Relaxed structures: amorphous SiO2/HfO2 with an oxide layer of 75% Ge and 25% Hg

Each slab has the added oxide between SiO2 below and HfO2 above. Learned potentials melted, quenched and relaxed it. DFT then relaxed only its middle, for up to 12 steps.

A slab (Ge6Hf24Hg2O110Si24), relaxed in r2SCAN:
166
Lattice="10.5 0 0 0 10.5 0 0 0 30" pbc="T T F"
O 2.996 5.014 5.478
O 5.246 6.572 5.819
O 5.366 3.873 5.879
Si 4.455 5.193 6.181
O 0.257 4.085 6.443
O 7.318 8.254 6.414
Si 1.819 4.564 6.546
O 7.016 1.911 6.618
O 10.146 8.079 6.768
Si 5.887 7.631 6.904
O 3.101 0.407 6.999
Si 5.922 2.995 7.139
O 2.465 3.141 7.067
O 1.563 6.036 7.209
O 4.772 8.794 7.157
Si 8.675 8.676 7.251
O 8.685 10.321 7.3
Si 0.922 7.451 7.648
O 2.119 8.527 7.585
Si 8.118 1.306 7.652
Si 3.167 1.871 7.747
Si 3.418 9.474 7.732
O 9.255 2.443 7.763
O 4.248 5.209 7.839
O 4.739 2.2 7.895
Si 10.026 3.853 7.896
O 6.521 4.073 8.23
O 9.201 5.213 8.296
O 6.17 6.789 8.277
Si 5.619 5.339 8.749
O 8.483 7.932 8.677
O 0.644 3.569 9.05
O 7.323 1.287 9.066
O 0.328 7.123 9.142
O 2.486 1.594 9.203
Si 9.276 6.598 9.195
O 3.622 9.763 9.335
Hg 1.247 0.309 9.962
O 5.263 5.081 10.303
Si 6.482 1.265 10.434
O 2.918 3.994 10.431
O 5.807 10.324 10.423
Si 1.29 3.869 10.549
O 5.374 2.463 10.608
O 8.732 6.282 10.66
Si 4.388 9.713 10.766
Si 4.476 3.789 10.944
O 0.201 9.442 10.873
O 0.495 5.161 11.175
O 4.706 8.34 11.581
O 3.39 0.088 11.662
O 7.479 1.127 11.695
O 1.022 2.8 11.826
Si 9.826 6.093 11.834
O 2.276 7.851 11.897
Si 0.873 8.632 12.082
O 10.333 7.475 12.408
O 4.382 3.769 12.572
Si 3.686 7.725 12.685
O 8.246 3.2 12.832
Si 8.043 1.631 13.092
O 9.03 5.587 13.116
O 4.24 6.262 13.068
Hg 3.057 1.169 13.243
O 9.516 1.021 13.449
O 2.081 4.913 13.394
O 0.993 9.59 13.416
Ge 1.141 3.449 13.502
Si 3.704 4.848 13.611
Si 8.788 4.244 13.915
O 3.422 8.416 14.142
O 7.034 1.407 14.346
O 5.81 9.587 14.255
Ge 10.142 10.162 14.337
O 8.868 8.97 14.363
O 10.233 3.731 14.473
O 2.136 2.43 14.561
O 7.673 4.45 15.039
O 6.781 7.255 14.985
Ge 7.257 8.937 15.039
O 3.992 4.413 15.13
Ge 4.433 9.226 15.296
O 3.418 0.182 15.617
O 0.384 0.028 15.91
Ge 7.173 5.846 15.934
Si 7.291 1.25 15.954
O 8.777 1.868 16.162
O 7.396 10.132 16.349
Ge 2.009 0.254 16.654
Hf 3.096 3.475 16.652
O 8.581 6.361 16.826
O 4.969 8.604 16.791
O 6.161 1.878 16.907
O 5.951 5.281 16.987
O 1.712 1.923 17.158
O 1.846 4.678 17.294
Hf 9.991 1.789 17.654
O 2.152 9.798 18.079
O 4.262 3.497 18.406
Si 8.412 6.831 18.376
O 10.072 3.639 18.464
O 7.513 8.133 18.528
O 4.592 0.202 18.609
O 10.11 10.465 18.567
O 9.978 7.062 18.72
Hf 5.658 8.881 18.692
O 8.257 1.789 18.801
O 1.917 7.079 18.799
Hf 6.087 1.649 18.929
Hf 5.784 5.089 18.946
Hf 0.725 5.356 18.922
O 4.875 6.96 18.902
O 7.76 5.596 19.224
Hf 0.704 8.73 19.15
O 6.869 10.4 19.665
O 6.682 3.429 19.78
O 2.181 1.754 20.036
Hf 8.746 3.579 20.129
Hf 3.285 0.092 20.18
Hf 8.806 0.131 20.184
O 2.208 5.041 20.194
Hf 3.348 7.017 20.226
Hf 3.285 3.343 20.299
O 2.136 8.9 20.519
O 10.055 5.039 20.611
O 4.65 8.823 20.552
O 4.72 1.777 20.654
O 9.737 1.852 20.738
O 4.647 5.204 20.676
O 9.9 8.998 20.655
O 3.456 0.053 22.329
O 8.707 0.053 22.318
O 3.457 3.531 22.327
O 8.708 3.53 22.319
O 3.47 7.041 22.324
O 8.721 7.041 22.314
O 0.737 0.043 22.524
O 5.985 0.043 22.524
O 0.737 3.536 22.525
O 5.986 3.537 22.523
O 0.748 7.04 22.515
O 5.996 7.041 22.512
Hf 4.869 1.79 22.815
Hf 10.121 1.789 22.808
Hf 4.881 5.289 22.806
Hf 10.133 5.288 22.801
Hf 4.88 8.791 22.808
Hf 10.133 8.79 22.8
Hf 2.211 0.041 23.915
Hf 7.464 0.042 23.907
Hf 2.212 3.536 23.914
Hf 7.464 3.536 23.907
Hf 2.219 7.038 23.908
Hf 7.47 7.039 23.9
O 1.063 1.789 24.338
O 3.507 1.792 24.296
O 6.316 1.791 24.336
O 8.758 1.791 24.287
O 1.074 5.293 24.332
O 3.515 5.289 24.278
O 6.325 5.294 24.328
O 8.765 5.288 24.27
O 1.073 8.786 24.331
O 3.515 8.792 24.28
O 6.326 8.787 24.33
O 8.766 8.793 24.269

A slab (Ge6Hf24Hg2O110Si24), relaxed in r2SCAN:
166
Lattice="10.5 0 0 0 10.5 0 0 0 29" pbc="T T F"
O 10.183 8.895 5.164
O 0.717 1.18 5.387
O 9.416 6.224 5.435
O 10.373 3.712 5.513
O 7.665 4.291 5.785
O 4.187 0.811 5.882
O 5.076 3.48 5.927
Si 9.2 7.764 5.93
Si 0.645 10.102 5.859
O 7.568 8.087 5.984
O 2.205 9.547 6.015
O 2.51 2.918 6.064
Si 9.216 4.729 6.089
Si 0.905 2.618 6.19
O 4.89 8.663 6.337
Si 3.995 2.358 6.456
Si 6.223 4.49 6.533
O 5.842 6.102 6.494
Si 3.746 9.859 6.556
Si 6.169 7.696 6.793
O 10.27 10.38 7.192
O 9.73 7.758 7.465
O 9.373 4.705 7.719
O 0.59 2.769 7.81
O 4.166 2.169 8.076
O 6.368 3.982 8.06
Si 9.988 9.17 8.206
O 3.679 10.112 8.176
O 6.127 0.39 8.357
O 6.428 7.874 8.416
Si 10.389 3.931 8.732
Si 4.596 0.791 8.838
O 0.977 9.071 8.826
O 8.571 9.499 8.883
Si 7.356 10.435 9.416
O 1.11 4.698 9.54
Si 6.381 4.327 9.609
O 7.214 5.673 9.643
Si 6.742 7.184 9.857
O 9.599 3.304 9.962
O 8.275 1.093 10.056
O 2.968 8.263 10.091
Si 1.475 8.822 10.328
O 4.098 0.99 10.375
O 4.975 4.469 10.356
O 7.057 3.218 10.521
O 5.329 7.188 10.64
O 8.071 7.641 10.644
Si 8.459 2.515 10.739
O 6.574 9.745 10.677
Si 1.875 4.743 10.977
O 2.818 6.019 10.986
O 0.229 8.008 11.028
Si 3.79 7.313 11.079
O 1.712 10.07 11.293
O 2.99 3.597 11.472
Ge 2.86 0.812 11.657
Si 9.236 8.052 11.671
Si 4.522 4.063 11.86
O 1.478 1.744 12.238
O 8.75 9.537 12.174
Si 7.121 9.77 12.242
O 8.79 2.503 12.313
O 0.899 4.547 12.28
O 5.241 2.813 12.551
O 3.725 7.831 12.609
O 6.679 0.712 12.804
O 4.695 5.268 12.909
O 9.229 7.031 12.893
O 3.955 0.543 12.998
O 6.426 8.617 13.144
Ge 1.498 3.161 13.246
Si 5.296 1.412 13.34
Si 8.903 3.195 13.744
O 8.422 4.726 13.808
Ge 4.1 6.632 13.841
O 10.483 3.005 14.241
Si 8.92 6.222 14.25
O 2.773 2.97 14.402
O 2.62 6.268 14.626
O 5.507 1.5 14.933
Ge 6.583 8.27 14.892
O 8.007 9.775 14.912
O 8.3 2.364 15.005
O 10.285 6.14 15.068
O 7.851 7.053 15.15
O 5.189 7.167 15.052
Hg 9.83 9.271 15.48
Hf 7.15 0.823 15.91
Hf 1.374 6.74 16.032
O 1.16 8.744 16.094
O 6.002 9.367 16.214
Hf 10.1 2.602 16.375
Hf 2.941 2.663 16.373
O 1.263 3.953 16.391
O 1.06 1.214 16.577
O 4.605 3.766 16.682
O 8.846 1.221 17.207
O 9.184 4.313 17.205
O 3.393 0.77 17.398
O 6.185 0.906 17.634
O 2.489 6.132 17.631
O 10.464 6.562 17.821
O 3.118 8.732 17.789
Hf 1.597 10.023 17.807
Hf 4.819 9.818 17.92
O 6.508 5.14 18.129
O 2.832 3.734 18.331
Hf 0.874 4.692 18.29
O 10.104 9.592 18.31
Ge 4.71 4.301 18.356
Ge 8.07 4.337 18.528
O 0.164 2.81 18.601
O 5.054 8.03 19.044
Hf 9.73 1.042 19.145
O 8.017 8.04 19.178
O 8.048 2.779 19.28
Hf 3.007 7.15 19.278
O 5.19 3.02 19.427
Hf 6.572 6.838 19.44
Hf 10.024 7.697 19.359
Hf 6.45 1.518 19.506
Hg 2.694 2.161 19.61
O 1.421 8.301 19.602
O 1.207 0.445 19.692
O 4.537 5.581 19.668
O 4.915 0.137 19.819
O 8.402 5.503 19.828
O 8.109 0.271 19.957
O 1.395 5.579 19.961
O 3.012 1.464 21.525
O 6.511 1.461 21.526
O 10.017 1.466 21.527
O 3.01 6.713 21.524
O 6.514 6.71 21.521
O 10.022 6.715 21.524
O 3.008 4.186 21.722
O 6.511 4.183 21.718
O 10.012 4.186 21.718
O 3.013 9.436 21.725
O 6.512 9.433 21.719
O 10.014 9.436 21.724
Hf 4.761 0.05 22.01
Hf 8.261 0.048 22.011
Hf 1.263 0.051 22.011
Hf 1.261 5.303 22.008
Hf 4.759 5.298 22.004
Hf 8.26 5.298 22.006
Hf 3.008 2.713 23.11
Hf 6.508 2.712 23.11
Hf 10.011 2.715 23.111
Hf 3.012 7.962 23.11
Hf 6.512 7.96 23.108
Hf 10.014 7.964 23.112
O 1.261 1.421 23.483
O 4.76 1.416 23.483
O 8.257 1.417 23.482
O 1.257 3.863 23.537
O 4.76 3.858 23.532
O 8.26 3.859 23.533
O 1.262 6.669 23.484
O 4.763 6.665 23.477
O 8.262 6.667 23.477
O 1.264 9.112 23.541
O 4.763 9.106 23.535
O 8.26 9.108 23.536

A slab (Ge6Hf24Hg2O110Si24), relaxed in r2SCAN:
166
Lattice="10.5 0 0 0 10.5 0 0 0 29" pbc="T T F"
O 1.71 0.561 5.128
O 2.025 3.406 5.255
O 2.77 6.049 5.518
O 9.518 6.581 5.508
O 8.828 3.955 5.566
O 4.935 7.755 5.631
O 2.35 8.626 5.636
O 10.242 9.147 5.601
Si 1.447 2 5.849
O 10.325 1.927 5.971
Si 1.227 9.735 5.971
O 7.623 1.511 6.076
Si 3.375 7.465 6.086
Si 2.111 4.739 6.231
O 7.717 8.217 6.182
Si 8.882 2.516 6.343
Si 9.323 7.994 6.29
Si 9.522 5.212 6.35
Si 6.15 8.318 6.602
O 0.576 4.932 6.73
O 5.924 9.937 6.694
Si 6.875 0.625 7.242
O 2.175 1.933 7.306
O 3.033 4.495 7.527
O 1.116 10.161 7.561
O 8.635 5.38 7.718
O 3.365 7.484 7.711
O 9.944 7.774 7.796
O 8.842 2.826 7.941
O 5.944 7.46 7.982
O 8.086 10.448 8.088
O 5.98 1.523 8.235
Si 1.67 0.915 8.458
Si 8.258 4.146 8.693
Si 4.543 7.228 8.801
O 6.67 3.954 8.916
Si 3.512 4.385 9.039
O 2.804 0.355 9.44
O 0.781 1.924 9.45
Si 5.89 2.626 9.409
O 4.351 3.076 9.44
O 4.353 5.734 9.409
Si 10.152 7.766 9.388
Si 8.047 9.968 9.667
O 2.178 4.238 9.919
O 0.994 8.488 9.928
O 8.865 8.605 9.908
O 10.296 6.269 10.019
O 4.412 8.27 10.005
O 6.509 9.706 10.098
O 8.724 4.295 10.214
Si 1.388 2.975 10.579
O 8.582 0.642 10.667
O 6.419 2.073 10.837
Si 9.839 5.092 11.049
Si 5.206 9.289 10.963
Si 2.845 0.545 11.061
O 4.361 0.105 11.391
O 2.391 2.052 11.466
O 0.346 3.869 11.457
Si 1.417 8.525 11.515
Si 7.576 1.349 11.746
O 1.815 10.065 11.816
O 2.648 7.611 11.915
Hg 3.381 5.818 12.135
O 9.333 5.832 12.399
O 0.131 8.158 12.404
O 5.605 8.56 12.359
O 4.278 4.091 12.543
O 8.238 2.435 12.733
O 8.108 8.201 12.677
O 7.043 0.177 12.771
Si 9.415 7.341 13.048
Si 6.893 9.106 13.193
Ge 4.597 4.064 14.248
Hf 7.898 3.11 14.546
O 6.31 4.183 14.555
O 9.585 7.173 14.63
O 6.777 8.898 14.793
O 1.475 3.55 14.91
O 3.72 5.464 14.902
O 4.127 2.678 15.203
O 9.178 4.388 15.267
O 2.383 8.499 15.285
O 7.937 1.655 15.837
Ge 0.289 4.404 15.81
O 1.774 0.809 16.121
Hf 2.898 6.774 16.07
Hg 9.911 8.492 16.057
O 4.548 10.141 16.076
Ge 2.856 9.924 16.185
Hf 2.605 2.763 16.394
O 1.001 5.959 16.357
Hf 5.997 8.902 16.559
O 4.748 7.235 16.818
O 0.632 3.671 17.413
Ge 7.786 1.316 17.545
O 3.396 4.288 17.748
O 7.024 10.241 17.707
O 10.184 9.556 17.758
O 2.489 9.507 17.868
O 6.537 2.431 18.106
O 6.751 5.234 18.108
O 9.65 7.02 18.125
O 6.984 7.757 18.073
O 9.474 1.576 18.183
O 2.691 1.786 18.226
O 2.647 6.788 18.173
Hf 1.032 0.464 18.393
Hf 4.833 5.705 18.418
Hf 0.836 5.674 18.533
Ge 8.107 6.183 18.608
O 9.287 4.815 19.057
O 4.715 9.334 19.465
Hf 9.866 3.001 19.643
Hf 3.075 3.115 19.628
Hf 2.982 8.379 19.574
Hf 9.91 8.526 19.656
Ge 6.189 2.726 19.832
O 4.983 4.116 19.753
O 1.346 4.242 19.816
Hf 6.641 8.824 19.757
O 1.152 9.596 19.907
O 4.524 6.828 20.037
O 8.354 9.718 20.027
O 0.963 1.725 20.061
O 0.974 7.016 20.093
O 4.717 1.719 20.178
O 7.963 2.288 20.198
O 8.055 7.071 20.169
O 2.85 2.929 21.774
O 6.351 2.936 21.779
O 9.844 2.933 21.768
O 2.859 8.177 21.769
O 6.366 8.184 21.773
O 9.849 8.179 21.764
O 2.857 0.402 21.961
O 6.356 0.406 21.968
O 9.852 0.405 21.958
O 2.856 5.65 21.97
O 6.355 5.657 21.976
O 9.854 5.651 21.965
Hf 1.103 1.517 22.247
Hf 4.606 1.52 22.259
Hf 8.103 1.524 22.253
Hf 1.105 6.763 22.251
Hf 4.606 6.768 22.258
Hf 8.108 6.772 22.255
Hf 9.855 9.433 23.348
Hf 2.851 4.179 23.361
Hf 6.353 4.186 23.366
Hf 9.851 4.18 23.357
Hf 2.857 9.431 23.352
Hf 6.361 9.434 23.358
O 1.096 2.883 23.722
O 4.598 2.886 23.735
O 8.104 2.891 23.731
O 1.105 8.136 23.717
O 4.611 8.137 23.728
O 8.115 8.14 23.73
O 1.106 0.078 23.772
O 4.606 0.078 23.782
O 8.108 0.084 23.779
O 1.103 5.327 23.785
O 4.6 5.329 23.79
O 8.105 5.334 23.786

A slab (Ge6Hf24Hg2O110Si24), relaxed in r2SCAN:
166
Lattice="10.5 0 0 0 10.5 0 0 0 29" pbc="T T F"
O 1.194 2.421 5.103
O 9.444 0.815 5.463
O 3.773 2.955 5.529
O 1.853 4.984 5.486
O 1.628 7.661 5.581
O 5.391 8.342 5.737
Si 2.246 3.444 5.821
O 3.962 6.274 5.807
O 7.312 9.922 5.762
O 5.031 0.62 5.877
Si 0.433 1.247 5.925
O 1.341 10.381 5.882
O 9.752 8.802 6.052
Si 2.404 6.354 6.176
O 6.418 5.698 6.308
Si 0.856 8.887 6.319
Si 8.786 10.09 6.315
Si 4.861 2.137 6.436
O 6.269 3.005 6.447
Si 5.823 9.786 6.351
Si 5.295 6.881 6.451
Si 6.443 4.4 7.3
O 0.125 1.775 7.428
O 2.088 3.343 7.42
O 2.34 6.485 7.805
O 1.108 8.76 7.917
O 8.699 10.322 7.93
O 4.353 1.982 7.987
O 5.719 9.681 7.98
O 5.27 7.155 8.053
O 5.158 4.375 8.296
O 7.704 4.504 8.331
Si 0.986 2.712 8.409
Si 1.553 7.498 8.819
Si 5.941 8.342 8.908
Si 4.423 3.17 9.116
O 0.121 3.906 9.056
O 7.544 8.221 9.156
Si 8.357 9.639 9.333
O 0.386 6.606 9.441
O 1.468 1.62 9.509
O 3.082 3.763 9.791
Si 7.741 4.647 9.969
O 2.491 8.034 10.041
Si 0.131 5.152 10.087
O 9.76 9.491 10.098
O 5.076 8.562 10.224
O 7.382 0.008 10.32
O 5.238 2.565 10.416
O 7.722 3.153 10.641
O 9.088 5.306 10.562
O 6.437 5.474 10.562
O 3.232 10.491 10.671
Si 3.61 8.918 10.808
Si 2.03 1.058 10.902
O 1.213 4.772 11.237
Si 2.667 3.994 11.424
Si 6.42 2.733 11.505
Si 10.153 9.727 11.646
O 0.855 0.296 11.756
O 2.508 2.349 11.772
O 3.936 5.026 11.769
Si 5.52 5.338 11.929
Si 7.322 10.445 11.942
O 10.499 8.236 12.133
O 6.727 1.407 12.413
O 3.852 8.567 12.379
O 6.439 9.258 12.549
O 8.859 10.313 12.457
O 6.133 3.946 12.578
O 5.71 6.687 12.814
Si 5.28 8.245 13.114
O 2.355 4.038 13.422
O 1.978 6.704 13.428
Ge 0.568 7.692 13.663
Hg 0.653 3.158 14.072
O 1.158 9.116 14.426
Ge 2.487 5.455 14.496
O 9.782 6.874 14.518
O 5.151 8.549 14.692
Hg 7.373 2.272 15.117
O 5.348 2.961 15.217
O 4.074 5.662 15.15
O 9.503 2.934 15.254
O 9.993 0.321 15.627
O 3.466 0.563 15.575
O 1.219 5.275 15.752
O 7.024 0.005 15.91
O 7.544 5.034 16.026
Hf 5.148 9.916 16.142
Hf 1.555 9.953 16.087
O 2.569 3.134 16.154
Hf 9.148 6.135 16.204
Ge 4.059 2.206 16.285
Hf 5.521 4.992 16.296
Ge 9.997 1.785 16.66
O 8.043 7.72 16.691
O 2.684 8.598 16.967
Hf 8.699 9.727 16.983
O 1.146 1.175 17.296
O 0.153 8.912 17.305
O 4.873 1.245 17.543
O 4.747 3.708 17.56
Hf 1.557 4.246 17.552
O 10.216 3.288 17.766
O 8.868 1.176 17.869
O 10.411 6.035 17.879
O 5.447 6.278 17.854
O 5.326 9.027 17.875
Hf 1.494 7.628 18.311
O 2.533 5.749 18.407
Hf 6.916 7.693 18.532
O 7.967 9.309 18.746
Ge 1.649 1.411 19.01
O 2.41 2.972 18.973
O 2.612 0.027 19.219
Hf 5.348 2.585 19.224
O 7.277 2.861 19.226
O 8.052 6.207 19.194
Hf 9.173 2.618 19.524
Hf 4.214 6.134 19.544
O 2.994 7.885 19.64
Hf 4.272 9.571 19.585
Ge 9.671 6.08 19.763
O 0.185 1.224 19.958
O 10.242 4.396 20.038
O 0.207 7.499 19.992
O 5.33 0.742 20.083
O 5.106 4.412 20.086
O 5.515 7.761 20.074
O 4.115 2.576 21.713
O 9.365 2.578 21.711
O 4.114 6.079 21.712
O 9.364 6.08 21.71
O 4.114 9.577 21.71
O 9.364 9.58 21.71
O 1.393 2.571 21.907
O 6.642 2.572 21.908
O 1.392 6.069 21.907
O 6.643 6.07 21.909
O 1.392 9.571 21.907
O 6.642 9.571 21.906
Hf 0.279 0.821 22.196
Hf 5.529 0.82 22.195
Hf 0.28 4.321 22.195
Hf 5.53 4.322 22.197
Hf 0.28 7.821 22.193
Hf 5.53 7.821 22.195
Hf 2.865 2.57 23.297
Hf 8.116 2.571 23.297
Hf 2.865 6.07 23.296
Hf 8.116 6.071 23.295
Hf 2.866 9.569 23.295
Hf 8.116 9.571 23.296
O 1.72 0.82 23.721
O 4.161 0.822 23.667
O 6.97 0.821 23.72
O 9.411 0.826 23.669
O 1.719 4.319 23.722
O 4.16 4.325 23.668
O 6.97 4.321 23.724
O 9.411 4.326 23.666
O 1.72 7.819 23.719
O 4.161 7.825 23.668
O 6.971 7.821 23.721
O 9.411 7.826 23.666

A slab (Ge6Hf24Hg2O110Si24), relaxed in r2SCAN:
166
Lattice="10.5 0 0 0 10.5 0 0 0 29" pbc="T T F"
O 4.05 3.231 5.17
O 6.595 4.036 5.243
O 1.349 4.02 5.423
O 7.47 6.649 5.433
O 6.12 1.372 5.58
O 5.039 7.69 5.588
O 3.249 5.728 5.653
Si 5.555 2.891 5.755
O 9.084 4.483 5.841
O 6.96 9.418 5.79
Si 2.902 4.169 5.903
Si 7.578 5.099 6.007
Si 6.583 7.89 6.07
O 8.576 0.774 6.261
Si 0.034 3.964 6.407
Si 3.808 7.034 6.417
Si 7.029 0.372 6.516
O 2.605 8.134 6.527
O 0.008 2.388 6.795
O 0.534 10.145 6.759
Si 9.966 0.881 7.072
O 5.448 2.96 7.361
Si 1.488 8.949 7.413
O 2.979 3.756 7.494
O 6.995 5.216 7.542
O 0.316 5.029 7.599
O 6.71 7.757 7.694
O 4.504 6.445 7.791
O 0.514 7.755 7.969
O 6.599 0.377 8.14
Si 4.164 3.02 8.318
Si 6.077 6.374 8.261
O 2.411 9.719 8.498
O 9.461 0.794 8.601
Si 0.559 6.25 8.61
O 3.743 1.508 8.727
Si 2.669 0.519 9.411
O 2.014 6.042 9.427
Si 6.434 0.036 9.741
O 1.273 1.302 9.705
O 4.723 3.637 9.722
O 6.234 6.423 9.857
Si 10.242 0.859 10.004
O 5.817 9.052 10.007
O 10.299 6.458 10.07
O 5.584 1.217 10.428
O 10.162 9.8 10.503
O 7.774 0.027 10.685
Si 5.57 2.784 10.845
Si 1.302 6.606 10.806
Si 6.44 7.741 10.787
O 3.184 10.422 10.821
O 7.159 3.192 10.892
O 9.593 1.939 11.015
O 8.04 8.012 11.047
O 1.875 8.087 11.116
Si 8.796 9.412 11.298
Si 8.375 2.645 11.817
Si 2.466 9.401 11.842
O 1.33 5.8 12.209
O 5.67 7.571 12.184
O 4.924 3.031 12.302
O 9.097 3.851 12.616
O 1.285 10.251 12.562
O 7.227 5.659 12.87
O 9.231 9.536 12.875
O 7.736 1.689 12.967
O 3.522 8.986 12.98
O 5.333 0.311 13.57
Hg 3.422 2.741 13.561
Si 8.459 4.947 13.607
Si 0.206 9.594 13.603
Ge 6.057 6.736 13.703
Ge 0.792 6.38 13.78
O 0.768 8.102 13.918
O 9.623 5.983 14.06
Si 4.46 9.548 14.146
Ge 6.813 0.99 14.213
O 4.792 5.721 14.379
O 5.536 8.406 14.588
O 0.342 10.474 14.928
O 7.909 4.341 15.029
O 1.787 5.645 14.969
O 2.232 2.552 15.201
Hg 5.506 3.993 15.224
O 7.289 6.939 15.168
O 7.779 0.118 15.359
O 3.533 9.991 15.414
O 6.144 1.994 15.61
Hf 1.808 0.555 16.11
Hf 1.679 4.233 16.324
Ge 6.622 8.171 16.277
O 10.144 4.544 16.468
Hf 8.257 5.532 16.621
Ge 6.964 0.873 16.895
O 6.024 9.75 16.859
O 5.106 7.558 16.987
O 0.728 1.69 17.321
O 3.428 4.759 17.255
O 6.166 5.162 17.353
O 7.894 7.551 17.462
O 1.696 9.629 17.536
O 8.492 1.566 17.558
Hf 3.901 9.27 17.601
O 3.447 0.89 17.773
Ge 4.514 6.094 17.761
O 3.026 7.366 18.012
Hf 9.896 3.131 18.094
O 8.29 4.351 18.241
O 1.268 4.022 18.334
O 6.276 1.057 18.529
O 10.242 7.186 18.942
Hf 0.925 0.545 19.149
O 9.764 9.961 19.166
O 4.803 3.114 19.369
Hf 6.516 4.375 19.395
O 4.701 5.596 19.432
Hf 1.569 7.669 19.366
O 4.517 9.622 19.351
Hf 3.011 4.177 19.511
Hf 8.47 7.833 19.522
Hf 8.219 0.831 19.586
Hf 4.326 1.113 19.553
O 10.051 1.998 19.69
O 2.389 2.208 19.975
O 7.386 6.161 20.007
O 7.421 9.489 20.044
O 7.371 2.65 20.126
O 2.068 5.915 20.097
O 1.872 9.532 20.101
O 3.455 0.768 21.696
O 8.704 0.768 21.689
O 3.453 4.264 21.697
O 8.702 4.265 21.691
O 3.45 7.762 21.69
O 8.7 7.763 21.685
O 0.925 0.767 21.89
O 6.173 0.763 21.887
O 0.923 4.265 21.891
O 6.172 4.262 21.889
O 0.919 7.765 21.88
O 6.17 7.764 21.879
Hf 2.039 2.517 22.181
Hf 7.288 2.514 22.174
Hf 2.036 6.016 22.174
Hf 7.286 6.014 22.168
Hf 2.037 9.514 22.172
Hf 7.286 9.513 22.166
Hf 4.701 0.761 23.281
Hf 9.95 0.763 23.277
Hf 4.7 4.263 23.282
Hf 9.948 4.265 23.28
Hf 4.7 7.762 23.274
Hf 9.947 7.764 23.272
O 8.649 6.019 23.647
O 3.403 9.512 23.647
O 8.652 9.515 23.642
O 0.593 2.515 23.704
O 3.402 2.517 23.66
O 5.845 2.511 23.7
O 8.651 2.517 23.651
O 0.592 6.017 23.698
O 3.401 6.017 23.652
O 5.844 6.015 23.696
O 0.594 9.511 23.697
O 5.846 9.51 23.697
